Relaxed structures from a DFT study of SiH3 adsorbed on Si-terminated C54-TiSi2(111) precovered with 4.4 CH3CH(CH3)O per nm²

They can include metastable forms and reference structures, such as a clean host or a free molecule. Learned potentials proposed many of the starting structures, and made any amorphous part.

A slab (C18H45O6Si49Ti24), relaxed in rev-vdW-DF2 with the first 30 atoms held:
142
Lattice="11.8869 0 0 -3.2621 11.4608 0 0 0 25" pbc="T T F"
Si 0.07 2.651 6
Si 6.014 2.651 6
Si 2.945 6.471 6
Si 8.889 6.471 6
Si -0.123 10.292 6
Si 5.82 10.292 6
Si 3.042 1.896 6.934
Si 8.986 1.896 6.934
Si -0.026 5.716 6.934
Si 5.917 5.716 6.934
Si 2.849 9.536 6.934
Si 8.792 9.536 6.934
Ti 5.072 0.384 7.256
Ti 11.016 0.384 7.256
Ti 2.004 4.204 7.256
Ti 7.947 4.204 7.256
Ti -1.065 8.024 7.256
Ti 4.879 8.024 7.256
Ti -0.968 3.448 8.19
Ti 4.975 3.448 8.19
Ti 1.907 7.269 8.19
Ti 7.85 7.269 8.19
Ti -1.162 11.089 8.19
Ti 4.782 11.089 8.19
Si 1.062 1.936 8.512
Si 7.005 1.936 8.512
Si 3.937 5.757 8.512
Si 9.88 5.757 8.512
Si 0.868 9.577 8.512
Si 6.812 9.577 8.512
Si 0.913 5.018 9.446
Si 6.848 5.017 9.443
Si -2.146 8.836 9.441
Si 3.764 8.846 9.438
Si 4.017 1.216 9.452
Si 9.972 1.223 9.456
Si 8.869 3.445 9.749
Si -0.136 7.273 9.707
Si 5.786 7.28 9.715
Si 2.734 11.104 9.717
Si 8.682 11.076 9.697
Si 2.915 3.444 9.75
Si 8.758 6.516 10.538
Si -0.243 10.305 10.529
Si 5.687 10.274 10.539
Si 2.814 6.508 10.591
Si 0.007 2.744 10.668
Si 5.949 2.708 10.685
Ti 2.019 1.144 11.079
Ti 7.977 1.137 11.117
Ti -1.12 5.04 11.098
Ti 4.83 5.013 11.081
Ti 1.794 8.798 11.129
Ti 7.761 8.799 11.091
Ti 11.001 0.487 11.845
Ti 4.97 0.417 11.895
Ti -1.209 8.031 11.867
Ti 1.873 4.192 12.012
Ti 7.831 4.167 12.004
Ti 4.78 8.02 11.989
Si 6.816 6.495 12.126
Si 3.976 2.71 12.179
Si 9.938 2.727 12.181
Si 0.821 6.533 12.189
Si -2.312 10.308 12.216
Si 3.664 10.33 12.203
Si 0.036 10.198 12.878
Si 6.048 10.447 12.887
Si 9.094 6.34 13.074
Si 3.044 6.448 13.179
Si 0.605 1.764 13.445
Si 6.562 1.772 13.412
O 1 3.417 13.789
O 6.93 3.441 13.757
H 4.851 7.627 13.835
Si 6.011 8.652 14.306
H 10.357 4.004 14.644
H 4.378 4.146 14.631
H 0.642 5.187 14.745
H 6.56 5.213 14.698
H 7.241 7.942 14.712
O 9.075 6.294 14.765
H -2.7 10.603 14.774
O 1.044 1.158 14.938
O 7.019 1.209 14.921
O 2.838 6.421 14.864
C 0.6 4.127 15.039
C 6.517 4.151 14.995
H -0.411 7.511 14.954
H 3.495 10.611 14.953
H 4.511 0.27 15.194
H 9.14 8.327 15.173
H 3.573 8.294 15.338
H 4.986 2.677 15.44
C -0.812 3.754 15.436
C 5.101 3.765 15.364
H 10.42 0.41 15.486
C 6.628 0.024 15.627
H 5.388 9.151 15.569
C -2.618 11.387 15.557
H 10.989 2.689 15.684
C 9.429 7.371 15.653
H 2.617 4.102 15.809
H 8.522 4.151 15.797
C -0.967 7.393 15.898
C 3.251 7.377 15.858
H -0.602 10.759 16.026
C 5.171 0.101 16.058
C 1.604 3.869 16.146
C 7.506 3.906 16.119
H 5.242 6.509 16.058
C 11.172 0.082 16.22
H 1.321 8.284 16.154
H 4.857 4.188 16.347
H -1.091 4.328 16.332
H -0.637 6.464 16.383
H 1.557 2.829 16.489
H 7.464 2.868 16.463
H 1.613 10.618 16.538
C -1.536 10.998 16.548
H 5.335 11.337 16.528
H -0.713 8.233 16.558
H 7.584 10.577 16.638
C 4.399 6.825 16.689
C 2.077 7.756 16.741
H 5.022 0.915 16.785
H 7.573 7.148 16.773
C 4.283 11.345 16.833
H 11.215 0.816 17.041
H 1.369 4.537 16.991
H 7.248 4.576 16.954
C 8.655 7.203 16.954
H -1.849 10.12 17.132
H 1.916 0.367 17.246
H 1.621 6.867 17.2
H 4.058 5.956 17.273
H 4.763 7.591 17.39
H 4.067 10.409 17.371
H 7.386 0.725 17.527
H 8.969 6.282 17.468
H 2.418 8.423 17.548
H 8.852 8.054 17.625

A slab (C18H45O6Si49Ti24), relaxed in rev-vdW-DF2 with the first 30 atoms held:
142
Lattice="11.8869 0 0 -3.2621 11.4608 0 0 0 25" pbc="T T F"
Si 0.07 2.651 6
Si 6.014 2.651 6
Si 2.945 6.471 6
Si 8.889 6.471 6
Si -0.123 10.292 6
Si 5.82 10.292 6
Si 3.042 1.896 6.934
Si 8.986 1.896 6.934
Si -0.026 5.716 6.934
Si 5.917 5.716 6.934
Si 2.849 9.536 6.934
Si 8.792 9.536 6.934
Ti 5.072 0.384 7.256
Ti 11.016 0.384 7.256
Ti 2.004 4.204 7.256
Ti 7.947 4.204 7.256
Ti -1.065 8.024 7.256
Ti 4.879 8.024 7.256
Ti -0.968 3.448 8.19
Ti 4.975 3.448 8.19
Ti 1.907 7.269 8.19
Ti 7.85 7.269 8.19
Ti -1.162 11.089 8.19
Ti 4.782 11.089 8.19
Si 1.062 1.936 8.512
Si 7.005 1.936 8.512
Si 3.937 5.757 8.512
Si 9.88 5.757 8.512
Si 0.868 9.577 8.512
Si 6.812 9.577 8.512
Si 0.895 5.019 9.444
Si 6.869 5.007 9.449
Si -2.116 8.859 9.447
Si 3.832 8.87 9.444
Si 3.982 1.189 9.457
Si 9.928 1.189 9.455
Si 2.926 3.45 9.721
Si 8.884 3.443 9.713
Si 5.801 7.25 9.68
Si -0.14 7.28 9.694
Si 8.666 11.087 9.745
Si 2.732 11.092 9.756
Si 5.873 2.692 10.547
Si 2.818 6.467 10.546
Si 8.764 6.486 10.524
Si -0.071 2.703 10.582
Si -0.193 10.352 10.712
Si 5.742 10.378 10.689
Ti 1.951 1.203 11.108
Ti 7.895 1.228 11.128
Ti -1.092 4.986 11.109
Ti 4.891 4.982 11.1
Ti 1.831 8.766 11.081
Ti 7.757 8.772 11.054
Ti 4.855 8.112 11.817
Ti 7.847 4.215 11.871
Ti -1.146 8.062 11.866
Ti 4.959 0.349 11.996
Ti 10.882 0.337 11.995
Ti 1.899 4.216 11.957
Si 3.951 2.701 12.206
Si 9.91 2.718 12.249
Si 0.814 6.52 12.175
Si 6.719 6.494 12.239
Si -2.176 10.351 12.191
Si 3.778 10.367 12.204
Si 9.068 6.414 12.869
Si 3.299 6.547 12.9
Si 0.341 2.411 13.108
Si 6.256 2.51 13.06
Si 6.05 9.336 13.577
Si 0.083 9.375 13.582
H 1.703 3.952 13.791
O 0.82 10.911 13.789
O 6.781 10.876 13.784
Si 2.722 4.997 14.444
O 6.442 2.519 14.744
H 10.436 1.143 14.76
H 4.586 1.156 14.772
O 0.465 2.244 14.799
C 10.143 0.141 15.085
C 4.275 0.153 15.094
H 8.05 0.695 15.115
H 5.719 4.434 15.095
H -0.243 6.818 15.08
O 0.231 8.839 15.147
O 6.22 8.809 15.14
H 3.725 4.179 15.172
H 8.2 4.505 15.207
H 5.692 6.803 15.162
H 9.502 8.156 15.206
H 2.986 10.758 15.185
H 2.202 0.772 15.272
H 0.359 4.251 15.301
H 3.587 8.203 15.297
H -2.986 10.882 15.306
H 9.983 3.224 15.397
H 1.846 5.637 15.465
C 6.263 3.637 15.636
C 8.798 0.232 15.773
C 0.213 3.268 15.78
C -0.335 7.675 15.778
C 5.64 7.689 15.827
C 2.978 0.27 15.864
C 2.151 10.976 15.864
C 8.003 11.022 15.924
C 7.614 4.16 16.072
C -1.804 7.902 16.104
H 5.182 10.713 16.114
C 4.189 7.972 16.188
H -0.646 10.753 16.204
C 10.664 3.234 16.257
H 1.837 10.048 16.355
H 7.72 10.064 16.374
H 4.498 2.726 16.533
H 9.661 6.981 16.536
H 5.777 0.226 16.622
H 2.23 3.163 16.603
H 8.162 3.36 16.583
H 11.524 0.275 16.721
H 8.897 0.879 16.658
H 3.754 7.087 16.679
H 3.167 0.885 16.758
C 5.45 3.178 16.84
H 7.498 5.001 16.771
H 1.536 7.301 16.817
H 7.521 7.269 16.828
H -1.916 8.714 16.84
H 10.462 2.356 16.888
C 1.186 3.115 16.939
H 10.449 4.136 16.851
H 4.125 8.819 16.889
C 0.469 7.412 17.042
C 6.471 7.458 17.081
H 1.03 2.148 17.441
H 6.02 2.435 17.419
H 5.226 4.033 17.498
H 0.118 6.49 17.532
H 6.079 6.601 17.648
H 1.024 3.918 17.674
H 0.344 8.248 17.749
H 6.424 8.347 17.729

A slab (C18H45O6Si49Ti24), relaxed in rev-vdW-DF2 with the first 30 atoms held:
142
Lattice="11.8869 0 0 -3.2621 11.4608 0 0 0 25" pbc="T T F"
Si 0.07 2.651 6
Si 6.014 2.651 6
Si 2.945 6.471 6
Si 8.889 6.471 6
Si -0.123 10.292 6
Si 5.82 10.292 6
Si 3.042 1.896 6.934
Si 8.986 1.896 6.934
Si -0.026 5.716 6.934
Si 5.917 5.716 6.934
Si 2.849 9.536 6.934
Si 8.792 9.536 6.934
Ti 5.072 0.384 7.256
Ti 11.016 0.384 7.256
Ti 2.004 4.204 7.256
Ti 7.947 4.204 7.256
Ti -1.065 8.024 7.256
Ti 4.879 8.024 7.256
Ti -0.968 3.448 8.19
Ti 4.975 3.448 8.19
Ti 1.907 7.269 8.19
Ti 7.85 7.269 8.19
Ti -1.162 11.089 8.19
Ti 4.782 11.089 8.19
Si 1.062 1.936 8.512
Si 7.005 1.936 8.512
Si 3.937 5.757 8.512
Si 9.88 5.757 8.512
Si 0.868 9.577 8.512
Si 6.812 9.577 8.512
Si 3.996 1.181 9.444
Si 0.913 5.029 9.443
Si -2.123 8.859 9.441
Si 3.837 8.858 9.446
Si 9.944 1.19 9.451
Si 6.859 5.011 9.478
Si 2.928 3.439 9.717
Si 8.877 3.427 9.709
Si -0.151 7.276 9.683
Si 5.811 7.263 9.709
Si 2.737 11.081 9.744
Si 8.664 11.089 9.735
Si 8.742 6.496 10.522
Si -0.062 2.711 10.602
Si 5.864 2.704 10.565
Si 2.848 6.458 10.565
Si -0.19 10.345 10.697
Si 5.762 10.377 10.698
Ti 1.947 1.185 11.049
Ti -1.129 4.994 11.032
Ti 7.9 1.209 11.096
Ti 1.826 8.774 11.053
Ti 7.756 8.791 11.064
Ti 4.89 4.992 11.246
Ti 1.861 4.209 11.89
Ti 7.888 4.202 11.876
Ti -1.168 8.069 11.856
Ti 4.818 8.094 11.853
Ti 4.97 0.296 11.997
Ti 10.932 0.375 11.992
Si 0.733 6.506 12.144
Si 3.847 2.541 12.221
Si 9.924 2.696 12.211
Si 6.756 6.532 12.209
Si -2.153 10.348 12.174
Si 3.816 10.358 12.195
Si 9.091 6.408 12.875
Si 6.332 2.38 13.028
Si 2.992 6.664 12.968
Si 0.594 2.228 13.161
H 0.541 3.842 13.164
H 5.154 4.885 13.18
Si 0.244 9.3 13.505
Si 6.195 9.397 13.491
Si 3.696 4.444 13.646
O 0.869 10.876 13.799
O 6.83 10.973 13.788
O 6.353 2.461 14.712
H 8.609 3.966 14.696
H 10.513 1.193 14.836
O 0.929 2.127 14.814
H -0.061 6.682 14.777
H 5.793 6.842 14.815
H 4.508 1.096 14.884
O 0.623 8.637 14.985
O 6.466 8.797 15.017
H 3.14 10.879 15.045
C 4.339 0.04 15.138
C 10.251 0.164 15.117
H 1.37 4.129 15.146
H 3.979 4.361 15.119
H -1.077 3.871 15.231
H 6.23 4.467 15.225
H -2.891 10.829 15.216
H 8.157 0.682 15.292
H 2.245 0.419 15.523
C 6.69 3.537 15.611
C 0.139 7.422 15.58
C 5.992 7.584 15.617
C 0.947 3.265 15.699
C 8.191 3.72 15.687
H -1.906 8.142 15.653
H 3.931 8.256 15.686
C 2.328 10.939 15.783
C 8.941 0.179 15.873
H 2.125 6.615 15.908
H 7.992 6.832 15.942
C 8.147 11.015 15.888
H 8.668 2.796 16.037
C -0.161 11.39 16
C -0.476 3.602 16.112
H 5.352 10.627 16.135
H 2.15 9.94 16.198
H -0.399 10.347 16.235
C -1.159 7.695 16.326
H 8.454 4.534 16.378
C 4.698 7.856 16.366
H 7.862 10.073 16.37
C 1.239 6.902 16.492
C 7.093 7.069 16.526
H 5.915 0.156 16.586
H 2.852 2.707 16.561
H 10.945 2.737 16.608
H 11.745 0.271 16.652
H -1.573 6.755 16.722
H 9.083 0.738 16.813
H -0.499 4.448 16.815
H 4.315 6.923 16.807
C 1.838 2.963 16.891
H 5.004 3.045 16.889
H 3.301 0.45 16.95
C 6.088 3.201 16.968
H 0.895 6.027 17.059
H 6.762 6.164 17.055
H 1.534 7.683 17.211
H -0.989 8.379 17.173
H 4.865 8.581 17.179
H 7.353 7.832 17.277
H 6.546 2.284 17.368
H 1.437 2.121 17.477
H 1.9 3.845 17.546
H 6.27 4.015 17.686

A slab (C18H45O6Si49Ti24), relaxed in rev-vdW-DF2 with the first 30 atoms held:
142
Lattice="11.8869 0 0 -3.2621 11.4608 0 0 0 25" pbc="T T F"
Si 0.07 2.651 6
Si 6.014 2.651 6
Si 2.945 6.471 6
Si 8.889 6.471 6
Si -0.123 10.292 6
Si 5.82 10.292 6
Si 3.042 1.896 6.934
Si 8.986 1.896 6.934
Si -0.026 5.716 6.934
Si 5.917 5.716 6.934
Si 2.849 9.536 6.934
Si 8.792 9.536 6.934
Ti 5.072 0.384 7.256
Ti 11.016 0.384 7.256
Ti 2.004 4.204 7.256
Ti 7.947 4.204 7.256
Ti -1.065 8.024 7.256
Ti 4.879 8.024 7.256
Ti -0.968 3.448 8.19
Ti 4.975 3.448 8.19
Ti 1.907 7.269 8.19
Ti 7.85 7.269 8.19
Ti -1.162 11.089 8.19
Ti 4.782 11.089 8.19
Si 1.062 1.936 8.512
Si 7.005 1.936 8.512
Si 3.937 5.757 8.512
Si 9.88 5.757 8.512
Si 0.868 9.577 8.512
Si 6.812 9.577 8.512
Si 0.913 5.018 9.446
Si 6.849 5.017 9.443
Si -2.147 8.836 9.441
Si 3.764 8.846 9.438
Si 4.016 1.216 9.452
Si 9.972 1.224 9.455
Si 8.869 3.446 9.749
Si -0.136 7.273 9.707
Si 5.786 7.28 9.715
Si 2.734 11.105 9.717
Si 8.682 11.076 9.696
Si 2.915 3.444 9.75
Si 8.758 6.516 10.539
Si -0.243 10.306 10.53
Si 5.686 10.272 10.537
Si 2.813 6.508 10.59
Si 0.008 2.745 10.669
Si 5.948 2.708 10.686
Ti 2.019 1.144 11.079
Ti 7.977 1.137 11.119
Ti -1.12 5.04 11.098
Ti 4.83 5.014 11.082
Ti 1.793 8.798 11.128
Ti 7.761 8.799 11.092
Ti 11.001 0.487 11.843
Ti 4.965 0.416 11.893
Ti -1.21 8.03 11.868
Ti 1.875 4.194 12.011
Ti 7.832 4.168 12.004
Ti 4.779 8.022 11.986
Si 6.815 6.495 12.125
Si 3.978 2.711 12.183
Si 9.94 2.728 12.184
Si 0.821 6.533 12.189
Si -2.312 10.309 12.215
Si 3.657 10.331 12.203
Si 0.035 10.197 12.88
Si 6.037 10.46 12.886
Si 9.093 6.341 13.077
Si 3.045 6.45 13.177
Si 0.597 1.766 13.446
Si 6.55 1.771 13.414
O 1.008 3.414 13.789
O 6.939 3.435 13.76
H 4.855 7.628 13.832
Si 6.011 8.659 14.299
H 4.406 4.19 14.639
H 10.378 4.036 14.656
H 6.609 5.21 14.71
H 7.251 7.966 14.699
H 0.675 5.186 14.75
O 9.066 6.291 14.768
H -2.78 10.614 14.769
O 1.016 1.155 14.943
O 6.985 1.201 14.926
O 2.84 6.427 14.861
C 0.622 4.127 15.042
C 6.544 4.148 15.002
H -0.417 7.491 14.975
H 3.411 10.609 14.952
H 4.454 0.32 15.21
H 9.141 8.323 15.182
H 3.572 8.303 15.328
H 4.984 2.705 15.443
C -0.792 3.768 15.443
C 5.121 3.791 15.372
H 10.378 0.463 15.511
C 6.569 0.022 15.63
H 5.389 9.153 15.565
C -2.67 11.389 15.557
H 10.996 2.701 15.68
C 9.42 7.363 15.661
H 2.644 4.075 15.797
H 8.551 4.104 15.798
C -0.979 7.376 15.916
C 3.245 7.391 15.851
H -0.668 10.704 16
C 5.117 0.134 16.069
C 1.631 3.857 16.143
C 7.531 3.88 16.123
H 5.236 6.526 16.071
H 1.313 8.299 16.124
C 11.131 0.114 16.235
H -1.06 4.335 16.346
H 4.887 4.216 16.356
H -0.656 6.446 16.403
H 1.572 2.818 16.489
H 7.47 2.842 16.465
C -1.589 10.966 16.534
H 5.276 11.286 16.518
H -0.723 8.215 16.578
H 1.539 10.657 16.55
C 4.387 6.843 16.694
C 2.064 7.774 16.722
H 7.525 10.615 16.652
H 4.993 0.95 16.799
H 7.554 7.146 16.764
C 4.227 11.317 16.83
H 1.412 4.531 16.987
H 7.289 4.553 16.96
C 8.635 7.197 16.955
H 11.2 0.844 17.058
H -1.92 10.094 17.116
H 1.894 0.326 17.235
H 1.605 6.886 17.18
H 4.042 5.976 17.278
H 4.744 7.612 17.396
H 3.992 10.385 17.366
H 7.354 0.698 17.528
H 8.941 6.274 17.471
H 2.397 8.446 17.529
H 8.827 8.046 17.629

A slab (C18H45O6Si49Ti24), relaxed in rev-vdW-DF2 with the first 30 atoms held:
142
Lattice="11.8869 0 0 -3.2621 11.4608 0 0 0 25" pbc="T T F"
Si 0.07 2.651 6
Si 6.014 2.651 6
Si 2.945 6.471 6
Si 8.889 6.471 6
Si -0.123 10.292 6
Si 5.82 10.292 6
Si 3.042 1.896 6.934
Si 8.986 1.896 6.934
Si -0.026 5.716 6.934
Si 5.917 5.716 6.934
Si 2.849 9.536 6.934
Si 8.792 9.536 6.934
Ti 5.072 0.384 7.256
Ti 11.016 0.384 7.256
Ti 2.004 4.204 7.256
Ti 7.947 4.204 7.256
Ti -1.065 8.024 7.256
Ti 4.879 8.024 7.256
Ti -0.968 3.448 8.19
Ti 4.975 3.448 8.19
Ti 1.907 7.269 8.19
Ti 7.85 7.269 8.19
Ti -1.162 11.089 8.19
Ti 4.782 11.089 8.19
Si 1.062 1.936 8.512
Si 7.005 1.936 8.512
Si 3.937 5.757 8.512
Si 9.88 5.757 8.512
Si 0.868 9.577 8.512
Si 6.812 9.577 8.512
Si 3.989 1.208 9.441
Si 9.928 1.172 9.448
Si 3.818 8.85 9.442
Si 0.916 5.025 9.456
Si 6.846 5.021 9.454
Si -2.119 8.852 9.454
Si 8.877 3.431 9.71
Si 2.922 3.462 9.724
Si -0.14 7.275 9.718
Si 5.803 7.281 9.7
Si 2.732 11.083 9.729
Si 8.663 11.078 9.736
Si -0.075 2.728 10.536
Si 5.869 2.704 10.534
Si 8.75 6.502 10.539
Si 2.82 6.467 10.551
Si 5.735 10.334 10.721
Si -0.191 10.363 10.68
Ti 1.952 1.207 11.059
Ti 7.903 1.199 11.1
Ti -1.113 5.008 11.117
Ti 4.873 4.992 11.134
Ti 1.818 8.78 11.083
Ti 7.774 8.773 11.091
Ti 7.861 4.235 11.861
Ti -1.139 8.058 11.898
Ti 4.801 8.057 11.881
Ti 10.892 0.312 11.975
Ti 4.956 0.369 11.957
Ti 1.911 4.22 11.961
Si 3.982 2.725 12.19
Si 9.864 2.705 12.219
Si 0.788 6.503 12.232
Si 6.801 6.524 12.199
Si -2.147 10.335 12.18
Si 3.754 10.363 12.208
Si 0.335 2.315 12.838
Si 3.139 6.462 12.908
Si 6.315 2.427 12.997
Si 9.136 6.313 13.009
Si 0.25 9.495 13.495
Si 5.762 9.48 13.685
O 0.795 11.132 13.723
O 6.86 10.805 13.786
O 1.111 3.427 13.899
H 11.185 0.831 14.643
H 4.252 1.471 14.636
O 6.629 2.391 14.654
H 0.372 5.105 14.844
H 1.919 0.842 14.917
C 10.511 0.052 15.037
C 4.043 0.45 14.985
H 8.836 1.419 14.963
H 6.838 4.431 14.953
H 10.547 3.275 15.088
H 4.459 3.856 15.123
C 0.679 4.084 15.135
O 0.574 9.061 15.068
H 5.001 6.622 15.312
Si 8.836 6.568 15.338
H -0.526 7.329 15.333
O 5.57 9.235 15.31
H 2.846 11.395 15.34
H 8.859 10.132 15.368
C 6.545 3.534 15.53
H 3.577 8.684 15.467
C 2.665 0.421 15.608
H 2.675 4.748 15.645
H 1.92 6.849 15.585
C 9.316 0.726 15.667
H 8.94 8.005 15.7
C -0.483 3.355 15.774
H 7.481 6.147 15.788
C 5.169 0.013 15.907
C 0.122 8.007 15.919
H -0.891 10.864 15.877
C 5.114 3.709 15.993
C 1.888 4.1 16.046
C 8.071 10.629 15.951
H 5.31 11.456 15.995
H -0.172 2.348 16.094
H 2.284 3.081 16.134
C 4.512 8.598 16.052
H 9.817 5.821 16.195
C 4.854 7.138 16.272
H 8.544 3.341 16.364
C 1.332 7.251 16.421
H 1.687 10.516 16.387
H 2.672 1.022 16.531
H 9.646 1.294 16.549
H 4.771 2.824 16.55
H 7.465 9.868 16.453
H 5.32 0.781 16.681
C 7.5 3.349 16.698
H -0.812 3.909 16.665
H 5.023 4.581 16.654
H 8.556 11.263 16.711
H 4.046 6.636 16.823
H -1.533 9.146 16.796
H 5.782 7.054 16.859
H 1.967 7.928 17.008
H 1.62 4.452 17.052
H 1.017 6.428 17.076
C -0.643 8.589 17.105
H 7.288 2.4 17.215
H 4.06 10.374 17.25
H 7.376 4.173 17.416
C 4.377 9.333 17.383
H 0.015 9.259 17.681
H -0.974 7.775 17.767
H 5.344 9.323 17.909
H 3.638 8.831 18.024

A slab (C18H42O6Si48Ti24), relaxed in rev-vdW-DF2 with the first 30 atoms held:
138
Lattice="11.8869 0 0 -3.2621 11.4608 0 0 0 25" pbc="T T F"
Si 0.07 2.651 6
Si 6.014 2.651 6
Si 2.945 6.471 6
Si 8.889 6.471 6
Si -0.123 10.292 6
Si 5.82 10.292 6
Si 3.042 1.896 6.934
Si 8.986 1.896 6.934
Si -0.026 5.716 6.934
Si 5.917 5.716 6.934
Si 2.849 9.536 6.934
Si 8.792 9.536 6.934
Ti 5.072 0.384 7.256
Ti 11.016 0.384 7.256
Ti 2.004 4.204 7.256
Ti 7.947 4.204 7.256
Ti -1.065 8.024 7.256
Ti 4.879 8.024 7.256
Ti -0.968 3.448 8.19
Ti 4.975 3.448 8.19
Ti 1.907 7.269 8.19
Ti 7.85 7.269 8.19
Ti -1.162 11.089 8.19
Ti 4.782 11.089 8.19
Si 1.062 1.936 8.512
Si 7.005 1.936 8.512
Si 3.937 5.757 8.512
Si 9.88 5.757 8.512
Si 0.868 9.577 8.512
Si 6.812 9.577 8.512
Si -2.15 8.839 9.448
Si 3.794 8.839 9.448
Si 4.029 1.216 9.46
Si 9.972 1.216 9.46
Si 0.911 5.014 9.45
Si 6.854 5.014 9.45
Si 2.917 3.444 9.748
Si 8.861 3.444 9.748
Si -0.137 7.269 9.701
Si 5.806 7.27 9.701
Si 2.735 11.09 9.727
Si 8.678 11.089 9.727
Si 2.794 6.512 10.537
Si 8.737 6.512 10.537
Si -0.24 10.311 10.524
Si 5.704 10.311 10.524
Si -0.009 2.727 10.682
Si 5.935 2.727 10.682
Ti 2.017 1.153 11.089
Ti 7.96 1.153 11.089
Ti -1.125 5.043 11.106
Ti 4.818 5.043 11.105
Ti 1.809 8.801 11.107
Ti 7.752 8.801 11.108
Ti 5.009 0.44 11.919
Ti 10.953 0.44 11.919
Ti -1.178 8.043 11.856
Ti 4.765 8.043 11.856
Ti 1.859 4.187 12.011
Ti 7.803 4.187 12.011
Si 3.955 2.712 12.173
Si 9.898 2.712 12.174
Si 0.852 6.553 12.201
Si 6.795 6.552 12.201
Si -2.283 10.319 12.225
Si 3.661 10.319 12.225
Si 0.073 10.215 12.865
Si 6.017 10.215 12.865
Si 3.159 6.341 13.028
Si 9.102 6.342 13.027
Si 0.619 1.811 13.454
Si 6.563 1.811 13.455
O 0.892 3.508 13.752
O 6.836 3.508 13.753
H 0.306 5.276 14.604
H 6.248 5.275 14.604
H 4.268 3.773 14.66
H 10.211 3.776 14.659
O 3.368 6.415 14.698
O 9.311 6.417 14.698
H 1.401 8.264 14.838
H 7.339 8.262 14.839
O 1.23 1.313 14.926
O 7.173 1.312 14.926
H -2.538 10.755 14.95
C 0.428 4.239 14.967
C 6.371 4.239 14.967
H -2.056 8.412 14.975
H 3.893 8.408 14.977
H 3.405 10.754 14.95
C -0.91 3.716 15.445
C 5.034 3.714 15.445
H -0.086 11.088 15.428
H 5.858 11.087 15.429
C 3.358 7.6 15.518
C 9.298 7.603 15.518
C 1.072 0.084 15.647
C 7.015 0.083 15.648
H 2.434 4.606 15.687
H 8.377 4.607 15.687
H 5.107 2.678 15.801
H 11.049 2.68 15.8
C 1.922 8.033 15.78
C 7.862 8.033 15.781
C 1.491 4.185 16.047
C 7.434 4.185 16.047
C -0.838 11.167 16.226
C 5.105 11.166 16.227
H 4.999 0.537 16.314
H 10.943 0.537 16.314
H 4.697 4.342 16.282
H 10.64 4.344 16.282
H 1.378 7.223 16.291
H 7.32 7.223 16.293
H 1.645 3.153 16.387
H 7.59 3.153 16.386
H 1.89 8.928 16.419
H 7.829 8.929 16.419
H -0.812 6.964 16.583
H 5.132 6.957 16.585
C 0.033 0.284 16.743
C 5.976 0.284 16.743
C -1.841 7.279 16.802
C 4.103 7.274 16.804
H -0.889 10.201 16.751
H 5.054 10.2 16.751
H 2.751 0.477 16.942
H 8.694 0.476 16.943
H 1.152 4.793 16.902
H 7.096 4.793 16.903
H 3.591 6.462 17.344
H 9.536 6.466 17.343
H 2.602 10.828 17.343
H 8.545 10.828 17.342
H 0.346 1.097 17.416
H 6.289 1.097 17.416
H -1.803 8.159 17.462
H 4.143 8.154 17.464
